Relaxed crystal structures

Sr2Ti2O5 (P4/mmm), relaxed in r2SCAN:
{"group": "P4/mmm", "cell": {"a": 3.922, "c": 7.635}, "sites": [["Sr", "1a", 0, 0, 0], ["Sr", "1b", 0, 0, 0.5], ["Ti", "2h", 0.5, 0.5, 0.2548], ["O", "1c", 0.5, 0.5, 0], ["O", "4i", 0, 0.5, 0.269]]}
